Relaxed surfaces of Cr5B3 (I4/mcm)

Miller indices refer to the conventional cell with roughly a = 5.4 Å, c = 9.9 Å. A slab's termination, or an adsorbate's site, needn't be the most stable one. Unless it was free, the lattice is the bulk crystal's, which may come from another functional.

A (213) slab with CO added as an adsorbate (60 B, 1 C, 100 Cr and 1 O atoms), relaxed in RPBE with the first 81 atoms held:
162
Lattice="6.3232 0 0 -1.599 23.982 0 0 0 24.1389" pbc="T T F"
Cr -1.377 23.938 6.048
B 0.605 5.789 6.563
B 4.326 7.884 6.621
B 1.179 8.887 6.627
B 2.948 17.762 6.569
B 0.345 19.863 6.62
B 3.543 20.825 6.62
Cr 2.359 4.594 6.668
Cr 4.709 16.58 6.671
Cr 3.957 0.355 6.796
Cr -0.061 12.362 6.834
B 3.482 22.535 6.787
Cr 1.534 1.723 6.924
Cr 0.081 3.75 6.892
B 1.147 10.573 6.947
Cr 3.894 13.704 6.95
Cr 2.43 15.717 6.895
Cr -0.856 21.66 6.93
B 5.642 1.693 6.961
Cr 4.713 5.759 7.019
Cr 3.116 9.652 6.974
Cr 0.732 17.736 7.018
Cr 2.311 7.102 7.097
B 1.686 13.683 7.082
Cr 4.666 19.062 7.1
Cr 1.558 21.625 7.126
Cr 5.526 9.644 7.155
B 0.376 23.519 7.339
Cr 3.953 3.024 7.373
B 4.362 11.516 7.383
Cr -0.011 15.002 7.39
Cr -0.058 7.494 7.663
Cr 2.284 19.475 7.658
Cr 2.35 11.931 8.193
Cr 4.706 23.938 8.314
B 1.967 3.356 8.384
B 4.313 15.338 8.381
B 4.599 1.307 8.523
B 0.646 13.29 8.537
B 5.144 4.35 8.573
B 1.176 16.34 8.577
Cr 0.78 5.262 8.721
Cr 3.947 7.904 8.723
Cr 3.137 17.244 8.73
Cr -0.02 19.887 8.725
Cr 1.534 9.25 8.766
Cr 0.006 11.223 8.817
Cr 3.889 21.233 8.755
Cr 2.373 23.207 8.798
Cr 4.739 13.197 8.927
Cr 2.397 1.192 8.952
Cr -0.028 2.529 9.033
Cr 3.155 5.195 8.992
Cr -0.813 17.174 8.996
B 5.144 6.109 9.057
Cr 2.324 14.538 9.053
B 1.177 18.096 9.059
B 1.742 21.109 9.146
B 5.704 9.124 9.162
Cr 3.972 10.452 9.333
B 4.323 19.079 9.349
Cr 0.008 22.443 9.316
B 1.965 7.091 9.354
Cr 3.963 2.952 9.813
Cr 0.008 14.946 9.829
Cr -0.027 7.44 10.32
B 1.98 10.842 10.306
Cr 2.334 19.431 10.318
B 4.344 22.814 10.324
B 0.635 20.769 10.544
Cr 1.61 3.38 10.593
B 4.597 8.779 10.552
B 5.133 11.809 10.582
Cr 3.978 15.374 10.607
B 1.19 23.796 10.58
Cr 4.754 0.734 10.655
Cr 5.488 4.707 10.699
Cr 0.779 12.731 10.654
Cr 1.529 16.698 10.709
Cr 3.961 6.693 10.819
Cr 0 18.684 10.819
Cr 2.432 8.68 10.938
Cr 4.795 20.671 10.929
Cr 0.82 0.656 10.986
Cr -0.011 10.01 11.044
Cr 3.173 12.65 10.983
Cr 2.345 21.995 11.032
B 2.789 1.578 11.058
B 3.325 4.608 11.086
B 5.136 13.573 11.058
B -0.633 16.597 11.094
B 5.942 2.545 11.333
Cr 1.625 5.948 11.318
B 1.98 14.553 11.312
Cr 3.988 17.939 11.318
Cr 3.947 10.441 11.825
Cr -0.007 22.424 11.811
Cr 3.951 2.936 12.307
B -0.369 6.297 12.284
Cr -0.01 14.919 12.344
B 1.999 18.293 12.287
B 2.218 4.263 12.476
B 4.583 16.266 12.488
B 2.778 7.277 12.581
Cr 4.764 8.196 12.641
Cr 1.621 10.865 12.608
B -1.178 19.274 12.578
Cr 0.815 20.197 12.643
Cr 4.002 22.831 12.585
Cr 3.183 0.19 12.713
Cr -0.811 12.191 12.7
Cr 1.593 2.164 12.823
Cr 3.941 14.17 12.826
Cr 0.065 4.138 12.872
Cr 3.974 5.482 12.916
Cr 0.821 8.122 12.913
Cr 2.431 16.137 12.876
Cr 0.021 17.49 12.909
Cr 3.186 20.126 12.909
B 0.953 0.097 13.103
B 2.778 9.039 13.064
B 3.321 12.092 13.129
B -1.174 21.03 13.061
B -0.385 10.025 13.236
Cr 1.641 13.423 13.301
B 2.011 22.032 13.258
Cr 5.572 1.456 13.445
Cr 1.658 5.893 13.975
Cr 4.043 17.891 13.981
Cr 0.012 22.366 14.25
B 3.56 1.871 14.257
Cr 3.941 10.387 14.261
B -0.357 13.847 14.305
Cr 2.396 3.744 14.484
Cr 5.611 6.288 14.54
Cr 4.761 15.74 14.495
Cr 1.664 18.302 14.537
Cr 3.215 7.627 14.619
Cr -0.729 19.631 14.619
B 4.638 23.685 14.557
B 0.453 2.815 14.692
Cr 4.806 3.735 14.666
Cr 1.502 9.636 14.725
B 2.217 11.722 14.702
Cr 0.879 15.716 14.694
Cr 3.895 21.651 14.744
Cr 2.43 23.665 14.689
Cr 1.661 1.025 14.805
Cr 0.014 11.591 14.762
B 2.832 14.811 14.79
Cr 3.968 12.995 14.948
B 0.419 4.501 15.012
B 3.596 5.504 15.018
Cr 5.555 8.782 14.952
B 2.794 16.535 15
B -0.34 17.496 15.008
Cr 1.616 20.787 14.967
B 0.989 7.597 15.072
B 3.381 19.605 15.069
Cr 1.401 13.501 15.718
C -0.681 13.118 15.944
O 0.006 13.518 17.001

A (213) slab with CO added as an adsorbate (60 B, 1 C, 100 Cr and 1 O atoms), relaxed in RPBE with the first 81 atoms held:
162
Lattice="6.3232 0 0 -1.599 23.982 0 0 0 24.1389" pbc="T T F"
Cr -1.377 23.938 6.048
B 0.605 5.789 6.563
B 4.326 7.884 6.621
B 1.179 8.887 6.627
B 2.948 17.762 6.569
B 0.345 19.863 6.62
B 3.543 20.825 6.62
Cr 2.359 4.594 6.668
Cr 4.709 16.58 6.671
Cr 3.957 0.355 6.796
Cr -0.061 12.362 6.834
B 3.482 22.535 6.787
Cr 1.534 1.723 6.924
Cr 0.081 3.75 6.892
B 1.147 10.573 6.947
Cr 3.894 13.704 6.95
Cr 2.43 15.717 6.895
Cr -0.856 21.66 6.93
B 5.642 1.693 6.961
Cr 4.713 5.759 7.019
Cr 3.116 9.652 6.974
Cr 0.732 17.736 7.018
Cr 2.311 7.102 7.097
B 1.686 13.683 7.082
Cr 4.666 19.062 7.1
Cr 1.558 21.625 7.126
Cr 5.526 9.644 7.155
B 0.376 23.519 7.339
Cr 3.953 3.024 7.373
B 4.362 11.516 7.383
Cr -0.011 15.002 7.39
Cr -0.058 7.494 7.663
Cr 2.284 19.475 7.658
Cr 2.35 11.931 8.193
Cr 4.706 23.938 8.314
B 1.967 3.356 8.384
B 4.313 15.338 8.381
B 4.599 1.307 8.523
B 0.646 13.29 8.537
B 5.144 4.35 8.573
B 1.176 16.34 8.577
Cr 0.78 5.262 8.721
Cr 3.947 7.904 8.723
Cr 3.137 17.244 8.73
Cr -0.02 19.887 8.725
Cr 1.534 9.25 8.766
Cr 0.006 11.223 8.817
Cr 3.889 21.233 8.755
Cr 2.373 23.207 8.798
Cr 4.739 13.197 8.927
Cr 2.397 1.192 8.952
Cr -0.028 2.529 9.033
Cr 3.155 5.195 8.992
Cr -0.813 17.174 8.996
B 5.144 6.109 9.057
Cr 2.324 14.538 9.053
B 1.177 18.096 9.059
B 1.742 21.109 9.146
B 5.704 9.124 9.162
Cr 3.972 10.452 9.333
B 4.323 19.079 9.349
Cr 0.008 22.443 9.316
B 1.965 7.091 9.354
Cr 3.963 2.952 9.813
Cr 0.008 14.946 9.829
Cr -0.027 7.44 10.32
B 1.98 10.842 10.306
Cr 2.334 19.431 10.318
B 4.344 22.814 10.324
B 0.635 20.769 10.544
Cr 1.61 3.38 10.593
B 4.597 8.779 10.552
B 5.133 11.809 10.582
Cr 3.978 15.374 10.607
B 1.19 23.796 10.58
Cr 4.754 0.734 10.655
Cr 5.488 4.707 10.699
Cr 0.779 12.731 10.654
Cr 1.529 16.698 10.709
Cr 3.961 6.693 10.819
Cr 0 18.684 10.819
Cr 2.434 8.681 10.939
Cr 4.795 20.667 10.932
Cr 0.817 0.661 10.974
Cr -0.011 10.007 11.046
Cr 3.167 12.65 10.983
Cr 2.34 21.988 11.043
B 2.79 1.576 11.059
B 3.324 4.609 11.086
B 5.133 13.572 11.057
B -0.634 16.598 11.093
B 5.94 2.548 11.331
Cr 1.624 5.95 11.318
B 1.98 14.553 11.312
Cr 3.99 17.939 11.323
Cr 3.961 10.434 11.826
Cr -0.004 22.424 11.808
Cr 3.945 2.939 12.305
B -0.368 6.298 12.285
Cr -0.006 14.921 12.323
B 2.006 18.295 12.29
B 2.216 4.267 12.476
B 4.584 16.256 12.49
B 2.778 7.28 12.58
Cr 4.767 8.193 12.645
Cr 1.627 10.857 12.605
B -1.175 19.272 12.577
Cr 0.813 20.199 12.648
Cr 4.006 22.826 12.592
Cr 3.175 0.18 12.722
Cr -0.797 12.193 12.685
Cr 1.589 2.172 12.813
Cr 3.947 14.159 12.834
Cr 0.063 4.143 12.87
Cr 3.973 5.484 12.915
Cr 0.819 8.125 12.919
Cr 2.434 16.133 12.881
Cr 0.026 17.481 12.911
Cr 3.19 20.131 12.944
B 0.937 0.122 13.074
B 2.778 9.038 13.064
B 3.325 12.077 13.114
B -1.181 21.026 13.052
B -0.368 10.03 13.254
Cr 1.619 13.426 13.323
B 2.011 22.012 13.302
Cr 5.558 1.469 13.44
Cr 1.656 5.899 13.973
Cr 4.051 17.884 13.972
B 3.563 1.877 14.268
Cr 3.97 10.363 14.265
B -0.375 13.842 14.301
Cr -0.008 22.432 14.265
Cr 2.393 3.748 14.485
Cr 5.609 6.291 14.542
Cr 4.763 15.731 14.507
Cr 1.678 18.294 14.515
B 4.612 23.714 14.508
Cr 3.209 7.631 14.619
B 0.447 2.825 14.69
Cr 4.803 3.746 14.665
Cr 1.519 9.637 14.748
Cr 0.068 11.66 14.714
B 2.282 11.693 14.676
Cr 0.863 15.693 14.707
Cr -0.743 19.604 14.666
Cr 2.433 23.671 14.684
Cr 1.654 1.054 14.781
Cr 3.968 13.028 14.841
B 2.843 14.825 14.852
Cr 4.001 21.619 14.864
B 0.417 4.509 15.01
B 3.593 5.511 15.018
Cr 5.564 8.795 14.972
B 2.785 16.533 15.013
B -0.344 17.459 15.003
B 0.994 7.599 15.076
B 3.363 19.577 15.074
Cr 1.637 20.769 15.081
Cr 1.378 13.426 15.593
C -0.335 21.303 15.783
O 0.173 20.388 16.549

A (102) slab with CO added as an adsorbate (60 B, 1 C, 100 Cr and 1 O atoms), relaxed in RPBE with the first 84 atoms held:
162
Lattice="10.9312 0 0 0 14.8216 0 0 0 22.5513" pbc="T T F"
B 2.006 3.832 5.867
B 7.471 3.832 5.867
B 3.46 11.242 5.867
B 8.925 11.242 5.867
Cr 1.71 1.655 6.058
Cr 7.176 1.655 6.058
Cr 3.755 9.065 6.058
Cr 9.221 9.065 6.058
Cr 1.025 5.677 6.343
Cr 6.49 5.677 6.343
Cr 4.441 13.088 6.343
Cr 9.906 13.088 6.343
B 3.354 2.927 6.438
B 8.82 2.927 6.438
Cr 5.432 3.474 6.385
Cr 10.898 3.474 6.385
B 2.111 10.337 6.438
B 7.577 10.337 6.438
Cr 0.033 10.885 6.385
Cr 5.499 10.885 6.385
B 2.728 7.137 6.451
B 8.194 7.137 6.451
B 2.737 14.548 6.451
B 8.203 14.548 6.451
Cr 4.436 1.084 6.56
Cr 9.902 1.084 6.56
Cr 1.03 8.494 6.56
Cr 6.495 8.494 6.56
Cr 3.556 5.054 6.848
Cr 9.022 5.054 6.848
Cr 1.909 12.465 6.848
Cr 7.375 12.465 6.848
B 0.576 1.84 7.746
B 6.042 1.84 7.746
Cr 4.532 7.067 7.7
Cr 9.998 7.067 7.7
B 4.89 9.25 7.746
B 10.355 9.25 7.746
Cr 0.933 14.478 7.7
Cr 6.399 14.478 7.7
Cr 1.763 3.675 8.04
Cr 7.228 3.675 8.04
Cr 3.703 11.086 8.04
Cr 9.169 11.086 8.04
Cr 2.712 1.372 8.14
Cr 8.177 1.372 8.14
Cr 2.754 8.782 8.14
Cr 8.22 8.782 8.14
B 5.426 5.05 8.173
B 10.891 5.05 8.173
B 0.04 12.461 8.173
B 5.505 12.461 8.173
Cr 1.769 6.432 8.334
Cr 7.234 6.432 8.334
Cr 3.697 13.842 8.334
Cr 9.162 13.842 8.334
B 4.803 0.891 8.619
B 10.268 0.891 8.619
Cr 4.48 3.051 8.609
Cr 9.946 3.051 8.609
B 0.663 8.301 8.619
B 6.128 8.301 8.619
Cr 0.985 10.462 8.609
Cr 6.451 10.462 8.609
Cr 3.645 5.074 9.576
Cr 9.11 5.074 9.576
B 3.384 7.237 9.574
B 8.85 7.237 9.574
Cr 1.821 12.485 9.576
Cr 7.286 12.485 9.576
B 2.081 14.648 9.574
B 7.547 14.648 9.574
Cr 0.904 1.675 9.887
Cr 6.37 1.675 9.887
Cr 4.561 9.086 9.887
Cr 10.027 9.086 9.887
B 2.696 3.054 10.026
B 8.161 3.054 10.026
Cr 0 6.76 10.026
Cr 5.466 6.76 10.026
B 2.77 10.465 10.026
B 8.235 10.465 10.026
Cr 0 14.17 10.026
Cr 5.466 14.17 10.026
Cr 0.907 4.436 10.177
Cr 6.369 4.433 10.16
Cr 4.56 11.845 10.165
Cr 10.024 11.844 10.164
Cr 3.645 1.035 10.473
Cr 9.11 1.036 10.474
B 2.086 6.28 10.475
B 7.547 6.28 10.476
Cr 1.821 8.441 10.482
Cr 7.287 8.445 10.476
B 3.384 13.694 10.478
B 8.849 13.693 10.477
Cr 4.481 3.058 11.442
Cr 9.941 3.059 11.448
B 4.804 5.217 11.427
Cr 0.981 10.462 11.445
Cr 6.452 10.465 11.443
B 0.663 12.627 11.431
B 6.128 12.627 11.433
B 10.271 5.215 11.451
Cr 3.703 7.095 11.692
Cr 9.16 7.079 11.707
Cr 1.766 14.5 11.72
Cr 7.234 14.498 11.717
B 5.426 1.058 11.88
B 10.893 1.057 11.878
Cr 2.72 4.748 11.92
Cr 8.174 4.736 11.916
B 0.028 8.457 11.885
B 5.504 8.474 11.879
Cr 2.753 12.145 11.909
Cr 8.218 12.147 11.913
Cr 1.767 2.439 12.01
Cr 7.23 2.434 12.011
Cr 3.694 9.842 12.018
Cr 9.166 9.845 12.014
B 0.59 4.255 12.315
B 6.044 4.268 12.299
Cr 6.396 6.455 12.341
B 4.889 11.677 12.307
B 10.353 11.683 12.304
Cr 0.946 6.435 12.354
Cr 4.533 13.862 12.352
Cr 9.996 13.866 12.351
Cr 3.557 1.058 13.202
Cr 9.019 1.054 13.196
Cr 1.91 8.46 13.24
Cr 7.371 8.472 13.197
Cr 4.438 5.021 13.485
Cr 9.936 5.082 13.538
B 2.818 6.393 13.536
Cr 1.03 12.437 13.488
Cr 6.495 12.437 13.493
B 3.339 3.196 13.595
B 8.822 3.196 13.589
B 8.187 6.397 13.559
B 2.105 10.591 13.618
B 7.577 10.591 13.619
B 2.73 13.796 13.601
B 8.193 13.791 13.601
Cr 1.019 0.428 13.71
Cr 6.494 0.438 13.71
Cr 5.432 2.64 13.667
Cr 10.904 2.617 13.651
Cr 4.447 7.858 13.715
Cr 5.495 10.046 13.671
Cr 0.023 10.056 13.662
Cr 9.976 7.808 13.789
Cr 7.168 4.466 13.982
Cr 3.75 11.868 13.992
Cr 9.221 11.865 13.998
Cr 1.654 4.455 14.102
B 2.009 2.277 14.177
B 7.479 2.284 14.179
B 3.456 9.689 14.194
B 8.926 9.67 14.173
C 0.283 6.466 14.422
O 0.722 5.676 15.358

A (102) slab with CO added as an adsorbate (60 B, 1 C, 100 Cr and 1 O atoms), relaxed in RPBE with the first 84 atoms held:
162
Lattice="10.9312 0 0 0 14.8216 0 0 0 22.5513" pbc="T T F"
B 2.006 3.832 5.867
B 7.471 3.832 5.867
B 3.46 11.242 5.867
B 8.925 11.242 5.867
Cr 1.71 1.655 6.058
Cr 7.176 1.655 6.058
Cr 3.755 9.065 6.058
Cr 9.221 9.065 6.058
Cr 1.025 5.677 6.343
Cr 6.49 5.677 6.343
Cr 4.441 13.088 6.343
Cr 9.906 13.088 6.343
B 3.354 2.927 6.438
B 8.82 2.927 6.438
Cr 5.432 3.474 6.385
Cr 10.898 3.474 6.385
B 2.111 10.337 6.438
B 7.577 10.337 6.438
Cr 0.033 10.885 6.385
Cr 5.499 10.885 6.385
B 2.728 7.137 6.451
B 8.194 7.137 6.451
B 2.737 14.548 6.451
B 8.203 14.548 6.451
Cr 4.436 1.084 6.56
Cr 9.902 1.084 6.56
Cr 1.03 8.494 6.56
Cr 6.495 8.494 6.56
Cr 3.556 5.054 6.848
Cr 9.022 5.054 6.848
Cr 1.909 12.465 6.848
Cr 7.375 12.465 6.848
B 0.576 1.84 7.746
B 6.042 1.84 7.746
Cr 4.532 7.067 7.7
Cr 9.998 7.067 7.7
B 4.89 9.25 7.746
B 10.355 9.25 7.746
Cr 0.933 14.478 7.7
Cr 6.399 14.478 7.7
Cr 1.763 3.675 8.04
Cr 7.228 3.675 8.04
Cr 3.703 11.086 8.04
Cr 9.169 11.086 8.04
Cr 2.712 1.372 8.14
Cr 8.177 1.372 8.14
Cr 2.754 8.782 8.14
Cr 8.22 8.782 8.14
B 5.426 5.05 8.173
B 10.891 5.05 8.173
B 0.04 12.461 8.173
B 5.505 12.461 8.173
Cr 1.769 6.432 8.334
Cr 7.234 6.432 8.334
Cr 3.697 13.842 8.334
Cr 9.162 13.842 8.334
B 4.803 0.891 8.619
B 10.268 0.891 8.619
Cr 4.48 3.051 8.609
Cr 9.946 3.051 8.609
B 0.663 8.301 8.619
B 6.128 8.301 8.619
Cr 0.985 10.462 8.609
Cr 6.451 10.462 8.609
Cr 3.645 5.074 9.576
Cr 9.11 5.074 9.576
B 3.384 7.237 9.574
B 8.85 7.237 9.574
Cr 1.821 12.485 9.576
Cr 7.286 12.485 9.576
B 2.081 14.648 9.574
B 7.547 14.648 9.574
Cr 0.904 1.675 9.887
Cr 6.37 1.675 9.887
Cr 4.561 9.086 9.887
Cr 10.027 9.086 9.887
B 2.696 3.054 10.026
B 8.161 3.054 10.026
Cr 0 6.76 10.026
Cr 5.466 6.76 10.026
B 2.77 10.465 10.026
B 8.235 10.465 10.026
Cr 0 14.17 10.026
Cr 5.466 14.17 10.026
Cr 0.905 4.435 10.163
Cr 6.362 4.427 10.17
Cr 4.561 11.843 10.165
Cr 10.027 11.845 10.164
Cr 3.643 1.036 10.478
Cr 9.109 1.036 10.475
B 2.08 6.282 10.475
B 7.551 6.278 10.468
Cr 1.822 8.445 10.476
Cr 7.286 8.446 10.475
B 3.385 13.694 10.477
B 8.85 13.694 10.477
Cr 9.942 3.057 11.443
B 10.267 5.22 11.43
Cr 0.987 10.469 11.442
Cr 6.449 10.466 11.44
B 0.664 12.629 11.433
B 6.128 12.627 11.431
Cr 4.472 3.071 11.461
B 4.802 5.219 11.453
Cr 3.699 7.073 11.725
Cr 9.168 7.096 11.707
Cr 1.77 14.499 11.718
Cr 7.233 14.502 11.715
B 5.427 1.066 11.88
B 10.891 1.057 11.88
Cr 2.691 4.724 11.895
Cr 8.182 4.749 11.923
B 0.042 8.475 11.88
B 5.501 8.462 11.896
Cr 2.756 12.148 11.914
Cr 8.219 12.148 11.911
Cr 1.758 2.436 12.01
Cr 7.227 2.441 12.015
Cr 3.701 9.842 12.012
Cr 9.172 9.849 12.011
B 0.564 4.271 12.304
B 6.054 4.275 12.32
Cr 0.931 6.456 12.343
Cr 6.423 6.454 12.303
B 4.891 11.677 12.309
B 10.357 11.681 12.306
Cr 4.533 13.864 12.349
Cr 9.999 13.861 12.351
Cr 3.558 1.056 13.197
Cr 9.018 1.059 13.196
Cr 1.909 8.464 13.205
Cr 7.39 8.468 13.196
Cr 9.895 5.03 13.492
Cr 1.032 12.436 13.492
Cr 6.495 12.439 13.489
B 3.357 3.201 13.564
B 8.819 3.191 13.608
Cr 4.499 5.075 13.581
B 2.721 6.372 13.565
B 8.214 6.39 13.558
B 2.11 10.591 13.616
B 7.575 10.596 13.612
B 2.732 13.795 13.602
B 8.195 13.798 13.6
Cr 1.03 0.434 13.71
Cr 6.49 0.438 13.711
Cr 5.432 2.609 13.676
Cr 10.902 2.631 13.66
Cr 4.427 7.83 13.738
Cr 9.904 7.847 13.707
Cr 0.032 10.048 13.67
Cr 5.5 10.024 13.663
Cr 1.707 4.461 13.976
Cr 3.753 11.863 13.991
Cr 9.222 11.869 13.993
Cr 7.121 4.432 14.066
B 2.018 2.283 14.17
B 7.481 2.284 14.188
B 3.459 9.687 14.188
B 8.924 9.691 14.184
C 5.485 5.307 15.139
O 6.336 5.365 16.002

A (213) slab (72 B and 120 Cr atoms), relaxed in r2SCAN:
192
Lattice="12.0975 0 0 -2.4195 12.2451 0 0 0 25.9716" pbc="T T F"
Cr 9.686 12.006 7.319
B 5.724 0.531 7.794
B 4.509 6.655 7.797
B 7.636 6.689 7.841
B 8.8 0.549 7.855
B 7.261 3.448 7.853
Cr 3.707 4.711 7.927
B 6.051 9.583 7.859
Cr 2.494 10.831 7.919
B 10.452 0.934 7.996
Cr -1.304 8.553 8.05
Cr -0.122 2.366 8.057
Cr 2.426 6.771 8.142
Cr 3.651 0.632 8.153
B 1.515 0.994 8.182
Cr 0.74 4.97 8.185
Cr 8.747 4.963 8.213
B 9.272 7.051 8.152
Cr -0.443 11.085 8.163
Cr 7.558 11.089 8.187
Cr 5.28 2.671 8.259
Cr 6.118 5.256 8.331
B 0.301 7.116 8.295
Cr 4.072 8.799 8.262
Cr 4.891 11.366 8.346
Cr 9.207 2.619 8.38
Cr 7.98 8.75 8.385
Cr 2.475 2.883 8.612
B 10.8 4.104 8.581
Cr 1.282 9.001 8.622
B 9.6 10.242 8.591
Cr 7.248 1.49 8.909
Cr 6.049 7.621 8.889
Cr 10.824 6.132 9.375
Cr 12.057 0.014 9.529
B 2.412 4.882 9.6
B 1.222 10.992 9.615
B 0.942 1.931 9.746
B -0.277 8.043 9.748
B 3.999 1.991 9.795
B 2.798 8.112 9.8
Cr 5.254 0.268 9.939
Cr 7.215 3.826 9.938
Cr 4.042 6.388 9.941
Cr 9.273 0.298 9.97
Cr 10.894 2.133 10.011
Cr 8.066 6.418 9.961
Cr 9.688 8.27 10.016
Cr 6.008 9.947 9.954
Cr 0.408 4.063 10.121
Cr 2.457 0.526 10.248
Cr 4.426 4.075 10.211
Cr -0.796 10.161 10.163
Cr 3.224 10.192 10.219
B 5.705 2.333 10.279
Cr 1.259 6.665 10.258
B 4.504 8.451 10.28
B 8.732 2.352 10.365
B 7.523 8.475 10.374
Cr 9.7 4.278 10.532
B 6.052 5.596 10.545
Cr 8.494 10.41 10.548
B 4.847 11.722 10.549
Cr 2.423 2.853 11.033
Cr 1.212 8.982 11.035
B 10.892 0.17 11.514
Cr 7.21 1.463 11.526
B 9.697 6.296 11.471
Cr 6.005 7.582 11.524
B 8.189 3.37 11.739
Cr 0.407 1.686 11.845
B 11.233 3.411 11.76
Cr 2.381 5.211 11.796
Cr -0.803 7.809 11.844
B 6.98 9.49 11.76
B 10.029 9.532 11.776
Cr 1.171 11.34 11.8
Cr 4.423 1.731 11.91
Cr 3.215 7.855 11.907
Cr 6.044 3.587 12.029
Cr 4.84 9.709 12.04
Cr -0.413 5.49 12.138
Cr 7.683 5.457 12.113
Cr 6.471 11.582 12.123
Cr 9.703 1.953 12.235
B 0.85 3.745 12.226
Cr 8.496 8.07 12.241
B -0.356 9.866 12.244
Cr -1.62 11.609 12.16
B 3.913 3.793 12.301
B 2.706 9.917 12.302
B 2.423 0.884 12.491
Cr 4.865 5.71 12.458
B 1.214 7.008 12.493
Cr 3.66 11.831 12.462
Cr 9.675 4.308 12.977
Cr 8.471 10.42 12.995
B 6.045 1.598 13.48
Cr 2.388 2.896 13.509
B 4.835 7.719 13.479
Cr 1.184 9.018 13.514
Cr 10.863 0.53 13.736
B 3.343 4.811 13.669
B 6.405 4.862 13.727
Cr 9.65 6.658 13.731
B 2.135 10.935 13.671
B 5.199 10.983 13.745
Cr -0.422 3.146 13.848
Cr 7.669 3.118 13.812
Cr 6.462 9.238 13.834
Cr 1.208 5.019 13.932
Cr -1.634 9.27 13.858
Cr 0.005 11.14 13.942
Cr 4.045 0.752 14.062
Cr 8.061 0.796 14.126
Cr 2.833 6.873 14.064
Cr 6.852 6.919 14.128
Cr 4.878 3.388 14.171
B -0.931 5.237 14.212
B 8.117 5.195 14.196
Cr 3.668 9.517 14.175
B 6.913 11.317 14.211
B -2.14 11.358 14.232
Cr 1.259 1.019 14.446
Cr 0.044 7.146 14.447
B 9.674 2.313 14.457
B 8.449 8.432 14.501
Cr 4.837 5.746 14.937
Cr 3.626 11.875 14.938
B 1.202 3.006 15.422
Cr 9.652 4.318 15.423
B -0.003 9.132 15.427
Cr 8.446 10.449 15.44
B 11.833 0.13 15.607
B 10.623 6.252 15.597
B 2.763 0.15 15.693
Cr 6.011 1.956 15.724
B 1.545 6.276 15.691
Cr 4.79 8.063 15.714
Cr 2.825 4.536 15.753
Cr 6.844 4.567 15.808
Cr 1.623 10.652 15.76
Cr 5.64 10.664 15.85
Cr 9.672 0.35 15.961
Cr 3.214 2.214 16.033
Cr 11.293 2.185 16.002
Cr 0.041 4.781 16.018
Cr 8.459 6.458 15.955
Cr 2.007 8.34 16.03
Cr 10.08 8.309 16.011
Cr -1.166 10.902 16.034
B 4.47 0.491 16.177
B 7.526 0.552 16.225
B 3.251 6.616 16.172
B 6.326 6.684 16.224
Cr 8.508 2.468 16.443
B 4.827 3.736 16.356
B 3.637 9.845 16.372
Cr 7.322 8.596 16.596
Cr 1.22 0.992 17.063
Cr 0 7.106 17.083
Cr 4.766 5.727 17.35
B 8.546 4.486 17.381
B 7.346 10.624 17.39
Cr 3.574 11.845 17.359
Cr 1.158 3.361 17.626
Cr 10.166 5.978 17.586
Cr -0.069 9.472 17.641
Cr 8.939 12.109 17.592
Cr 1.977 5.929 17.71
B 5.748 7.612 17.676
Cr 0.769 12.056 17.712
B 6.954 1.488 17.79
Cr 4.817 1.85 17.818
Cr 6.492 3.643 17.809
Cr 10.588 3.639 17.784
B 8.874 7.677 17.819
Cr 3.623 7.957 17.829
Cr 5.309 9.758 17.787
Cr 9.399 9.765 17.758
Cr 8.59 0.117 17.914
Cr 7.353 6.175 17.922
B 10.113 1.548 17.976
Cr 2.342 10.017 18.044
B -0.331 1.934 18.117
Cr 3.554 3.897 18.053
B -0.002 5.145 18.112
B -1.587 8.039 18.131
B -1.212 11.279 18.119
B 2.744 1.952 18.178
B 1.54 8.073 18.175
Cr 8.461 2.722 18.653
